Relaxed point defects in Mg3P2O8 (P21/c)

Each is one defect in a periodic cell, named by the atoms that it adds and removes. Nearby atoms may have rearranged, and its site needn't be the most stable one. Unless it was free, the lattice is the bulk crystal's, which may come from another functional.

One interstitial Au atom (AuMg24O64P16, charge +3), loosely relaxed in r2SCAN:
105
Lattice="5.8989 -9.4698 0.0622 -5.8989 -9.4698 -0.0622 5.8982 0 -10.1357" pbc="T T T"
O 4.402 -11.137 -9.753
O 4.541 -15.661 -9.748
O 10.38 -10.939 -9.687
O 4.489 -6.213 -9.738
P 1.354 -12.11 -9.216
P 7.474 -12.142 -9.182
O 1.294 -10.606 -9.155
P 1.495 -7.465 -9.222
P 7.36 -7.44 -9.187
O 7.301 -15.41 -9.076
O 7.263 -10.649 -9.115
O 7.242 -5.919 -9.109
O 0.24 -8.172 -8.568
O 6.122 -8.178 -8.521
O 6.048 -3.433 -8.547
O 6.284 -12.92 -8.413
O 8.619 -12.734 -8.388
O 2.656 -8.032 -8.4
O 8.535 -7.985 -8.378
O 2.41 -12.603 -8.153
Au 4.375 -12.402 -8.217
Mg 4.391 -16.669 -7.977
Mg 4.389 -7.156 -7.927
Mg 4.391 -2.368 -7.894
Mg 1.463 -14.327 -7.408
Mg 1.531 -9.474 -7.387
Mg 1.634 -4.836 -7.391
Mg 7.484 -9.447 -7.331
O 3.236 -15.142 -6.925
O 3.331 -5.674 -6.885
O 5.674 -15.274 -6.759
O -0.186 -10.553 -6.754
O 9.202 -10.346 -6.827
O 5.774 -10.489 -6.684
O 3.222 -10.408 -6.666
O 5.735 -5.828 -6.696
O 4.441 -13.054 -6.224
O -1.304 -8.277 -6.215
P 4.412 -14.651 -6.112
P -1.431 -9.792 -6.13
P 4.52 -9.83 -6.057
O 4.581 -8.324 -6.093
P 4.478 -5.107 -6.06
O 4.579 -3.588 -6.136
O 1.488 -13.202 -5.578
O 1.444 -8.549 -5.58
O 1.466 -3.881 -5.604
O 7.393 -8.532 -5.506
Mg -0.163 -11.834 -5.085
Mg 2.953 -11.781 -5.132
Mg 6.174 -11.757 -5.131
Mg 0.019 -7.115 -5.129
Mg 5.925 -7.106 -5.058
O 4.442 -15.053 -4.653
O -1.431 -10.309 -4.677
O 4.498 -10.502 -4.616
O 4.507 -5.629 -4.618
O 1.461 -10.663 -4.155
P 1.503 -9.093 -4.155
O 1.399 -15.311 -4.072
P 1.458 -13.815 -4.132
P 7.402 -9.072 -4.071
O 1.307 -5.909 -4.066
P 1.448 -4.395 -4.147
O 7.325 -10.593 -3.995
O 2.709 -13.154 -3.47
O 0.251 -13.091 -3.46
O 0.258 -8.445 -3.46
O 0.207 -3.617 -3.548
O -3.252 -8.512 -3.355
O 6.127 -8.38 -3.436
O 2.683 -8.588 -3.343
O 2.61 -3.856 -3.314
Mg -1.539 -9.37 -2.865
Mg 4.426 -14.148 -2.79
Mg 4.433 -9.392 -2.782
Mg 4.339 -4.75 -2.829
Mg 1.579 -16.531 -2.272
Mg 1.57 -7.043 -2.288
Mg 1.552 -2.308 -2.306
Mg 1.567 -11.733 -2.228
O -2.555 -10.984 -1.917
O -2.592 -6.164 -1.867
O 3.338 -10.945 -1.833
O 3.313 -6.209 -1.792
O -0.161 -15.509 -1.733
O -0.182 -6.013 -1.706
O -0.167 -10.761 -1.633
O 5.75 -10.734 -1.625
O -1.246 -13.077 -1.185
P -1.409 -11.58 -1.132
O -1.324 -8.26 -1.115
O -1.263 -3.519 -1.132
P 4.506 -11.472 -0.988
O 4.593 -8.263 -1.038
P -1.429 -6.735 -1.043
P 4.493 -6.745 -0.984
O 1.464 -12.717 -0.463
O -4.429 -7.976 -0.529
O 1.441 -7.97 -0.49
O 1.533 -3.217 -0.413
Mg 0.153 -14.287 -0.109
Mg 0.036 -9.421 -0.05
Mg 0.021 -4.745 -0.051
Mg 0.003 -18.893 -0.046

One interstitial Au atom (AuMg24O64P16, charge +1), relaxed in r2SCAN:
105
Lattice="5.8989 -9.4698 0.0622 -5.8989 -9.4698 -0.0622 5.8982 0 -10.1357" pbc="T T T"
Mg 5.811 -4.716 -10.113
O 4.501 -15.879 -9.755
O 4.496 -10.977 -9.737
O 10.371 -10.921 -9.651
O 4.416 -6.213 -9.698
Au 3.51 -14.186 -9.289
P 1.356 -12.113 -9.204
P 1.421 -7.444 -9.203
O 7.206 -15.392 -9.08
P 7.406 -12.138 -9.142
O 1.284 -10.613 -9.114
O 7.265 -10.624 -9.064
P 7.285 -7.444 -9.112
O 7.103 -5.924 -9.015
O 0.178 -8.179 -8.555
O 6.169 -12.885 -8.51
O 6.056 -8.205 -8.493
O 6.072 -3.417 -8.47
O 2.583 -7.981 -8.374
O 8.56 -12.707 -8.323
O 2.571 -12.614 -8.343
O 8.465 -7.94 -8.28
Mg 4.453 -11.825 -7.881
Mg 4.322 -7.145 -7.875
Mg 4.351 -2.37 -7.861
Mg 4.355 -16.697 -7.792
Mg 1.506 -4.757 -7.375
Mg 1.425 -14.283 -7.251
Mg 1.534 -9.481 -7.338
Mg 7.436 -9.511 -7.288
O 3.294 -10.344 -6.905
O 3.242 -5.615 -6.861
O 9.192 -10.337 -6.798
O 5.632 -15.295 -6.72
O 3.195 -15.131 -6.736
O -0.198 -10.543 -6.741
O 5.701 -10.544 -6.705
O 5.647 -5.823 -6.686
O 4.546 -13.037 -6.149
P -1.441 -9.817 -6.081
P 4.45 -9.809 -6.061
O -1.322 -8.3 -6.132
O 4.562 -8.293 -6.117
O 4.556 -3.561 -6.11
P 4.421 -14.552 -6.018
P 4.408 -5.075 -6.037
O 1.421 -13.279 -5.536
O 7.326 -8.56 -5.499
O 1.439 -8.546 -5.542
O 1.399 -3.845 -5.544
Mg -0.003 -11.818 -5.092
Mg 0.008 -7.07 -5.089
Mg 5.88 -11.83 -5.047
Mg 5.876 -7.09 -5.039
O 4.502 -15.053 -4.573
O -1.438 -10.36 -4.649
O 4.448 -10.359 -4.629
O 4.432 -5.61 -4.599
P 1.44 -13.828 -4.099
P 1.445 -9.085 -4.104
P 7.337 -9.101 -4.064
P 1.423 -4.358 -4.096
O 1.32 -15.345 -4.045
O 1.333 -10.603 -4.045
O 7.217 -10.618 -3.994
O 1.321 -5.875 -4.009
O 0.201 -13.094 -3.455
O 0.201 -8.355 -3.451
O -3.291 -8.565 -3.36
O 6.094 -8.37 -3.411
O 0.188 -3.616 -3.444
O 2.611 -13.288 -3.28
O 2.611 -8.549 -3.274
O 2.596 -3.807 -3.28
Mg -1.535 -9.378 -2.861
Mg 4.359 -14.124 -2.77
Mg 4.361 -9.437 -2.844
Mg 4.354 -4.63 -2.842
Mg 1.575 -16.533 -2.301
Mg 1.574 -11.73 -2.297
Mg 1.52 -7.031 -2.268
Mg 1.549 -2.277 -2.294
O -2.583 -10.93 -1.857
O 3.321 -10.914 -1.8
O -2.614 -6.19 -1.843
O 3.318 -6.195 -1.811
O -0.164 -15.486 -1.689
O -0.162 -10.688 -1.682
O 5.729 -10.744 -1.596
O -0.207 -5.989 -1.63
O -1.216 -12.964 -1.196
P -1.391 -11.45 -1.061
O -1.332 -8.251 -1.086
O 4.601 -8.3 -1.13
P 4.5 -6.799 -1.072
O -1.33 -3.508 -1.074
P 4.472 -11.458 -0.957
P -1.456 -6.736 -1.006
O 1.517 -12.644 -0.461
O -4.484 -7.966 -0.512
O 1.435 -7.937 -0.425
O 1.416 -3.209 -0.423
Mg 0.209 -14.15 -0.14
Mg 0.009 -9.451 -0.02
Mg 5.89 -9.44 0.031

One interstitial Au atom (AuMg24O64P16, charge -1), loosely relaxed in r2SCAN:
105
Lattice="5.8989 -9.4698 0.0622 -5.8989 -9.4698 -0.0622 5.8982 0 -10.1357" pbc="T T T"
O 4.446 -15.69 -9.735
O 4.524 -10.971 -9.739
O 10.333 -10.931 -9.687
O 4.399 -6.246 -9.705
Au 3.115 -13.769 -9.482
O 1.307 -10.62 -9.36
P 1.448 -12.174 -9.167
P 1.391 -7.478 -9.179
P 7.375 -12.166 -9.109
O 7.269 -10.649 -9.053
P 7.274 -7.476 -9.145
O 7.06 -5.983 -9.079
O 7.205 -15.417 -9.044
O 0.104 -8.171 -8.614
O 6.15 -12.903 -8.454
O 6.056 -8.247 -8.506
O 6.022 -3.5 -8.533
O 8.552 -12.724 -8.307
O 2.539 -8.024 -8.338
O 8.467 -7.959 -8.314
Mg 4.334 -16.631 -7.861
Mg 4.155 -11.94 -7.893
Mg 4.317 -7.189 -7.872
Mg 4.406 -2.41 -7.919
O 2.069 -12.026 -7.642
Mg 1.67 -9.849 -7.443
Mg 1.546 -4.774 -7.369
Mg 1.481 -14.111 -7.318
Mg 7.504 -9.502 -7.289
O 3.571 -10.181 -7.016
O 3.304 -5.632 -6.861
O 3.237 -15.111 -6.799
O -0.191 -10.557 -6.783
O 9.216 -10.36 -6.822
O 5.669 -15.284 -6.709
O 5.724 -5.797 -6.684
O 5.912 -10.499 -6.575
O -1.316 -8.302 -6.181
O 4.56 -13.034 -6.109
P -1.413 -9.823 -6.123
O 4.731 -8.227 -6.059
O 4.583 -3.562 -6.108
P 4.436 -14.554 -6.028
P 4.641 -9.749 -6.05
P 4.478 -5.081 -6.045
O 1.466 -8.64 -5.6
O 1.44 -13.36 -5.471
O 1.441 -3.858 -5.543
O 7.439 -8.54 -5.447
Mg 0.068 -11.841 -5.158
Mg 0.033 -7.111 -5.152
Mg 5.922 -11.835 -5.045
Mg 5.996 -7.048 -5.032
O -1.399 -10.356 -4.682
O 4.486 -15.087 -4.589
O 4.481 -10.331 -4.635
O 4.49 -5.608 -4.599
P 1.47 -9.119 -4.147
P 1.436 -4.377 -4.098
P 1.448 -13.854 -4.037
O 1.354 -10.636 -4.044
O 7.254 -10.62 -3.956
P 7.386 -9.104 -4.023
O 1.327 -5.898 -4.03
O 1.343 -15.37 -3.947
O 0.223 -8.375 -3.501
O 0.188 -3.644 -3.469
O 0.208 -13.101 -3.428
O 6.134 -8.371 -3.391
O -3.257 -8.581 -3.291
O 2.623 -8.548 -3.316
O 2.599 -3.834 -3.27
O 2.613 -13.299 -3.227
Mg -1.498 -9.414 -2.869
Mg 4.361 -14.15 -2.78
Mg 4.359 -9.417 -2.828
Mg 4.368 -4.647 -2.833
Mg 1.529 -11.763 -2.261
Mg 1.523 -7.055 -2.276
Mg 1.559 -16.544 -2.239
Mg 1.503 -2.284 -2.241
O -2.583 -10.969 -1.859
O 3.218 -10.868 -1.784
O -2.611 -6.212 -1.85
O 3.304 -6.19 -1.809
O -0.177 -15.477 -1.656
O -0.169 -10.686 -1.693
O 5.609 -10.714 -1.694
O -0.214 -6.006 -1.644
O -1.167 -12.972 -1.215
P -1.391 -11.466 -1.054
O -1.313 -8.271 -1.101
O 4.571 -8.254 -1.061
O -1.461 -3.502 -1.141
P 4.395 -11.452 -0.994
P -1.456 -6.757 -1.012
P 4.473 -6.747 -1
O -4.467 -7.97 -0.501
O 1.429 -8.004 -0.454
O 1.12 -3.165 -0.532
O 1.461 -12.685 -0.424
Mg 0.097 -14.18 -0.016
Mg 0.015 -9.491 -0.007
Mg 5.884 -9.476 0
Mg -0.119 -4.665 -0.01

One interstitial Au atom (AuMg24O64P16, charge -3), loosely relaxed in r2SCAN:
105
Lattice="5.8989 -9.4698 0.0622 -5.8989 -9.4698 -0.0622 5.8982 0 -10.1357" pbc="T T T"
Mg 5.854 -4.665 -10.111
O 4.406 -16.656 -9.793
O 10.334 -10.858 -9.751
O 4.434 -6.132 -9.693
O 4.577 -10.887 -9.579
P 1.654 -12.067 -9.377
O 1.235 -10.563 -9.306
Au 3.771 -14.265 -9.173
P 1.451 -7.435 -9.159
P 7.522 -12.127 -9.109
O 7.416 -10.612 -9.056
P 7.286 -7.439 -9.096
O 7.194 -15.383 -9.026
O 7.119 -5.925 -9.012
O 6.151 -3.405 -8.608
O 6.03 -8.21 -8.544
O 8.73 -12.725 -8.383
O 0.302 -8.201 -8.427
O 2.686 -7.949 -8.425
O 6.345 -12.804 -8.339
O 8.39 -7.927 -8.158
O 2.394 -12.356 -8.003
Mg 4.551 -2.377 -7.978
Mg 4.41 -11.986 -7.859
Mg 4.398 -7.124 -7.901
Mg 4.326 -16.622 -7.834
Mg 1.47 -14.077 -7.351
Mg 1.582 -9.589 -7.446
Mg 1.556 -4.758 -7.382
Mg 7.502 -9.531 -7.319
O 3.398 -10.249 -6.936
O -0.159 -10.558 -6.758
O 9.246 -10.385 -6.847
O 3.295 -5.627 -6.823
O 5.611 -15.292 -6.659
O 5.807 -10.538 -6.707
O 5.71 -5.796 -6.677
O 3.124 -15.108 -6.553
O -1.321 -8.321 -6.179
P -1.412 -9.84 -6.114
P 4.562 -9.786 -6.103
O 4.71 -8.269 -6.101
O 4.594 -3.555 -6.115
O 4.567 -13.038 -6.037
P 4.472 -5.069 -6.014
P 4.401 -14.557 -5.941
O 1.461 -8.525 -5.647
O 1.455 -3.855 -5.554
O 1.376 -13.301 -5.473
O 7.501 -8.575 -5.524
Mg 0.005 -11.823 -5.077
Mg 5.957 -11.832 -5.08
Mg 0.013 -7.091 -5.131
Mg 6.026 -7.065 -5.066
O -1.427 -10.377 -4.678
O 4.531 -10.387 -4.689
O 4.505 -5.581 -4.568
O 4.539 -15.076 -4.498
O 1.393 -10.608 -4.229
P 1.447 -9.089 -4.208
P 7.475 -9.108 -4.084
P 1.459 -4.367 -4.102
O 1.333 -15.34 -3.954
P 1.433 -13.816 -4.035
O 7.309 -10.629 -4.032
O 1.362 -5.879 -4.019
O 0.221 -8.326 -3.572
O 6.221 -8.374 -3.501
O 0.217 -3.621 -3.476
O 0.2 -13.097 -3.376
O 2.622 -8.565 -3.379
O 2.621 -13.272 -3.259
O -3.18 -8.599 -3.335
O 2.626 -3.798 -3.299
Mg 4.341 -9.509 -2.981
Mg 4.358 -14.121 -2.744
Mg -1.41 -9.58 -2.672
Mg 4.346 -4.605 -2.683
Mg 1.561 -16.551 -2.253
Mg 1.521 -7.114 -2.265
Mg 1.522 -2.275 -2.303
Mg 1.454 -11.621 -2.236
O 3.311 -10.931 -1.895
O 0.14 -10.358 -1.827
O 3.31 -6.259 -1.793
O -2.635 -6.159 -1.807
O 5.709 -10.782 -1.701
O -0.212 -5.99 -1.65
O -2.774 -10.796 -1.633
O -0.221 -15.455 -1.548
O 4.738 -8.364 -1.541
O -1.389 -12.795 -1.174
P 4.479 -6.947 -1.071
O -1.382 -3.503 -1.105
P 4.456 -11.452 -1.032
O -1.355 -8.206 -1.029
P -1.459 -6.706 -0.986
O 1.308 -3.337 -0.569
O -4.516 -7.929 -0.479
O 1.511 -12.655 -0.417
P -2.222 -11.669 -0.448
O 1.506 -7.933 -0.401
Mg 0.085 -14.02 -0.079
Mg 0.059 -9.57 -0.124
Mg 5.831 -9.372 -0.032

One interstitial Au atom (AuMg24O64P16, charge -2, atomic moments summing to 0.6 μB), loosely relaxed in r2SCAN:
105
Lattice="5.8989 -9.4698 0.0622 -5.8989 -9.4698 -0.0622 5.8982 0 -10.1357" pbc="T T T"
Mg 5.832 -14.177 -10.03
O 4.546 -10.945 -9.751
O 4.479 -16.026 -9.743
O 10.321 -10.915 -9.718
O 4.417 -6.225 -9.707
Au 3.285 -13.702 -9.365
O 1.263 -10.609 -9.375
P 1.442 -12.167 -9.173
P 1.386 -7.477 -9.154
P 7.396 -12.157 -9.095
O 7.312 -10.632 -9.066
P 7.287 -7.459 -9.139
O 7.096 -5.965 -9.085
O 7.168 -15.418 -9.006
O 0.157 -8.223 -8.538
O 6.052 -8.226 -8.517
O 5.99 -3.492 -8.544
O 8.609 -12.729 -8.354
O 2.578 -8.002 -8.362
O 6.217 -12.838 -8.335
O 8.448 -7.963 -8.277
Mg 4.148 -11.926 -7.869
Mg 4.333 -7.167 -7.881
Mg 4.424 -2.391 -7.938
Mg 4.329 -16.633 -7.849
O 2.009 -11.961 -7.582
Mg 1.646 -9.853 -7.471
Mg 1.554 -4.759 -7.368
Mg 1.51 -14.069 -7.343
Mg 7.504 -9.499 -7.298
O 3.58 -10.142 -7.046
O 3.312 -5.624 -6.857
O -0.215 -10.552 -6.778
O 9.198 -10.368 -6.81
O 5.654 -15.284 -6.69
O 3.208 -15.139 -6.723
O 5.734 -5.784 -6.691
O 5.915 -10.487 -6.584
O -1.336 -8.305 -6.164
O 4.543 -13.039 -6.065
P -1.432 -9.826 -6.111
P 4.644 -9.734 -6.068
O 4.744 -8.214 -6.058
O 4.586 -3.556 -6.101
P 4.421 -14.561 -6.001
P 4.488 -5.073 -6.044
O 1.452 -8.642 -5.61
O 1.444 -13.374 -5.468
O 7.457 -8.536 -5.462
O 1.455 -3.855 -5.543
Mg 0.088 -11.846 -5.184
Mg 5.929 -11.837 -5.058
Mg 0.028 -7.11 -5.15
Mg 6.017 -7.038 -5.044
O -1.409 -10.358 -4.672
O 4.472 -10.341 -4.665
O 4.502 -15.097 -4.558
O 4.504 -5.608 -4.601
P 1.46 -9.125 -4.158
O 1.344 -10.642 -4.055
P 1.446 -4.377 -4.099
P 1.449 -13.86 -4.033
O 7.265 -10.614 -3.969
P 7.394 -9.096 -4.037
O 1.337 -5.899 -4.034
O 1.347 -15.376 -3.938
O 0.22 -8.373 -3.507
O 0.195 -3.645 -3.479
O 0.21 -13.106 -3.433
O 6.136 -8.374 -3.425
O -3.26 -8.563 -3.297
O 2.617 -8.559 -3.335
O 2.609 -3.838 -3.273
O 2.612 -13.305 -3.222
Mg 4.35 -9.456 -2.875
Mg -1.502 -9.395 -2.868
Mg 4.364 -14.147 -2.774
Mg 4.372 -4.677 -2.803
Mg 1.532 -7.059 -2.275
Mg 1.538 -16.527 -2.221
Mg 1.493 -11.788 -2.242
Mg 1.51 -2.283 -2.24
O -2.603 -10.899 -1.851
O 3.199 -10.898 -1.807
O -2.612 -6.212 -1.843
O 3.302 -6.23 -1.805
O -0.206 -15.482 -1.656
O 5.594 -10.747 -1.736
O -0.174 -10.649 -1.712
O -0.209 -6.005 -1.653
O -1.197 -12.916 -1.289
O 4.599 -8.338 -1.225
P -1.403 -11.429 -1.07
O -1.305 -8.259 -1.096
O -1.481 -3.515 -1.14
P 4.386 -11.464 -1.014
P 4.476 -6.839 -1.028
P -1.449 -6.746 -1.01
O 1.106 -3.173 -0.569
O -4.503 -7.952 -0.485
O 1.384 -12.697 -0.397
O 1.447 -7.999 -0.445
Mg 0.037 -9.485 -0.011
Mg 5.865 -9.469 -0.022
Mg -0.089 -4.653 -0.016

One interstitial Au atom (AuMg24O64P16, atomic moments summing to 0.7 μB), loosely relaxed in r2SCAN:
105
Lattice="5.8989 -9.4698 0.0622 -5.8989 -9.4698 -0.0622 5.8982 0 -10.1357" pbc="T T T"
Mg 5.835 -4.716 -10.121
O 4.413 -16.231 -9.74
O 4.506 -10.982 -9.748
O 10.325 -10.916 -9.687
O 4.427 -6.204 -9.702
Au 3.638 -14.129 -9.395
P 1.414 -7.458 -9.183
O 7.184 -15.406 -9.062
P 1.299 -12.112 -9.137
P 7.419 -12.137 -9.128
O 1.21 -10.601 -9.139
O 7.297 -10.619 -9.07
P 7.286 -7.446 -9.097
O 7.131 -5.925 -9.016
O 0.214 -8.211 -8.493
O 6.029 -8.194 -8.51
O 5.954 -3.425 -8.518
O 6.214 -12.855 -8.442
O 2.609 -7.982 -8.389
O 8.589 -12.719 -8.34
O 8.415 -7.965 -8.214
O 2.369 -12.537 -8.118
Mg 4.368 -11.932 -7.919
Mg 4.332 -7.143 -7.882
Mg 4.346 -2.369 -7.874
Mg 4.327 -16.69 -7.8
Mg 1.536 -9.508 -7.366
Mg 1.514 -4.762 -7.374
Mg 1.484 -14.264 -7.285
Mg 7.437 -9.531 -7.29
O 3.313 -10.335 -6.937
O 3.259 -5.624 -6.862
O 9.193 -10.357 -6.795
O 5.655 -15.308 -6.693
O 3.211 -15.156 -6.723
O -0.2 -10.562 -6.732
O 5.72 -10.564 -6.724
O 5.669 -5.82 -6.69
O 4.551 -13.056 -6.12
P -1.44 -9.833 -6.078
P 4.473 -9.827 -6.095
O -1.327 -8.316 -6.131
O 4.591 -8.308 -6.125
O 4.553 -3.569 -6.097
P 4.431 -14.572 -6.008
P 4.427 -5.085 -6.037
O 1.434 -8.573 -5.557
O 1.42 -13.319 -5.525
O 7.355 -8.584 -5.504
O 1.428 -3.859 -5.532
Mg -0.006 -11.849 -5.095
Mg 5.898 -11.849 -5.063
Mg 0.015 -7.086 -5.099
Mg 5.902 -7.104 -5.056
O 4.457 -10.39 -4.665
O 4.503 -15.079 -4.56
O -1.441 -10.372 -4.644
O 4.448 -5.631 -4.602
P 1.439 -13.856 -4.09
O 1.321 -10.629 -4.056
P 1.437 -9.111 -4.12
P 7.349 -9.119 -4.068
P 1.433 -4.378 -4.085
O 1.315 -15.373 -4.018
O 7.233 -10.637 -3.989
O 1.33 -5.896 -4.01
O 0.202 -13.12 -3.453
O 0.2 -8.369 -3.465
O -3.293 -8.569 -3.353
O 6.1 -8.392 -3.443
O 0.196 -3.636 -3.444
O 2.608 -13.314 -3.271
O 2.605 -8.583 -3.295
O 2.6 -3.837 -3.254
Mg 4.36 -9.483 -2.902
Mg -1.534 -9.373 -2.86
Mg 4.36 -14.141 -2.771
Mg 4.358 -4.695 -2.81
Mg 1.546 -16.548 -2.274
Mg 1.551 -11.754 -2.291
Mg 1.53 -7.061 -2.262
Mg 1.559 -2.303 -2.253
O -2.594 -10.897 -1.853
O 3.322 -10.956 -1.848
O 3.322 -6.263 -1.821
O -2.623 -6.203 -1.834
O -0.161 -10.648 -1.69
O -0.195 -15.517 -1.624
O 5.733 -10.79 -1.608
O -0.207 -6.003 -1.641
O -1.188 -12.92 -1.291
O 4.628 -8.392 -1.277
P -1.39 -11.431 -1.08
O -1.329 -8.252 -1.082
P 4.478 -6.904 -1.051
O -1.334 -3.532 -1.084
P 4.463 -11.481 -0.979
P -1.457 -6.737 -1.003
O -4.51 -7.978 -0.494
O 1.493 -12.649 -0.447
O 1.45 -7.95 -0.409
O 1.439 -3.22 -0.36
Mg 0.16 -14.144 -0.098
Mg 0.013 -9.455 -0.007
Mg 5.853 -9.439 0.016

One interstitial Au atom (AuMg24O64P16, charge +2, atomic moments summing to 0.9 μB), loosely relaxed in r2SCAN:
105
Lattice="5.8989 -9.4698 0.0622 -5.8989 -9.4698 -0.0622 5.8982 0 -10.1357" pbc="T T T"
O 4.458 -10.947 -9.837
O 4.529 -15.66 -9.735
O 10.362 -10.921 -9.709
O 4.485 -6.227 -9.736
P 7.486 -12.17 -9.187
P 1.325 -12.14 -9.218
O 1.268 -10.63 -9.154
P 1.483 -7.469 -9.223
P 7.359 -7.445 -9.181
O 7.291 -15.418 -9.078
O 7.283 -10.672 -9.107
O 7.232 -5.924 -9.105
O 0.227 -8.171 -8.566
O 5.983 -3.439 -8.585
O 6.317 -12.978 -8.455
O 6.123 -8.185 -8.518
O 8.65 -12.745 -8.403
O 2.647 -8.037 -8.406
O 8.535 -7.968 -8.359
Au 4.357 -12.476 -8.294
O 2.361 -12.657 -8.183
Mg 4.386 -16.612 -7.933
Mg 4.381 -7.167 -7.925
Mg 4.388 -2.364 -7.912
Mg 1.482 -14.327 -7.401
Mg 1.545 -9.499 -7.403
Mg 1.623 -4.821 -7.393
Mg 7.475 -9.473 -7.338
O 3.329 -5.673 -6.883
O 3.259 -15.086 -6.846
O -0.182 -10.555 -6.765
O 9.209 -10.341 -6.842
O 5.68 -15.234 -6.695
O 5.779 -10.498 -6.678
O 3.223 -10.419 -6.679
O 5.734 -5.825 -6.694
O -1.293 -8.277 -6.225
P -1.424 -9.789 -6.146
P 4.519 -9.841 -6.073
O 4.58 -8.33 -6.117
P 4.476 -5.102 -6.058
O 4.578 -3.584 -6.133
P 4.43 -14.616 -5.99
O 4.472 -13.056 -5.924
O 1.471 -13.203 -5.569
O 1.458 -8.55 -5.596
O 1.495 -3.879 -5.587
O 7.388 -8.535 -5.514
Mg 2.979 -11.812 -5.155
Mg -0.156 -11.831 -5.087
Mg 6.109 -11.812 -5.136
Mg 0.034 -7.114 -5.125
Mg 5.918 -7.111 -5.068
O -1.426 -10.306 -4.695
O 4.457 -15.184 -4.574
O 4.486 -10.478 -4.62
O 4.506 -5.623 -4.614
O 1.478 -10.664 -4.179
P 1.515 -9.096 -4.171
O 1.382 -15.316 -4.068
P 1.449 -13.819 -4.126
P 7.39 -9.084 -4.081
O 1.345 -5.914 -4.056
P 1.473 -4.398 -4.134
O 7.293 -10.603 -4.014
O 2.698 -13.174 -3.456
O 0.241 -13.092 -3.458
O 0.271 -8.443 -3.479
O 0.229 -3.641 -3.519
O 2.687 -8.583 -3.351
O -3.264 -8.526 -3.362
O 6.121 -8.376 -3.444
O 2.633 -3.851 -3.305
Mg -1.528 -9.365 -2.888
Mg 4.429 -14.165 -2.793
Mg 4.435 -9.39 -2.797
Mg 4.355 -4.719 -2.805
Mg 1.573 -16.532 -2.271
Mg 1.573 -7.049 -2.285
Mg 1.565 -2.307 -2.306
Mg 1.565 -11.729 -2.236
O -2.55 -10.964 -1.978
O 3.34 -10.936 -1.86
O -2.598 -6.169 -1.858
O 3.314 -6.199 -1.786
O -0.163 -15.487 -1.713
O -0.143 -10.729 -1.737
O -0.183 -6.014 -1.7
O 5.747 -10.73 -1.637
O -1.242 -13.007 -1.168
P -1.394 -11.496 -1.15
O -1.318 -8.259 -1.134
O -1.279 -3.513 -1.147
P 4.499 -11.466 -1.005
O 4.598 -8.252 -1.046
P -1.43 -6.741 -1.044
P 4.492 -6.735 -0.974
O 1.491 -12.71 -0.486
O -4.44 -7.985 -0.53
O 1.445 -7.979 -0.482
O 1.5 -3.223 -0.43
Mg 0.122 -14.241 -0.077
Mg 0.001 -4.742 -0.053
Mg 0.018 -9.456 -0.038
Mg 5.892 -9.43 0.021
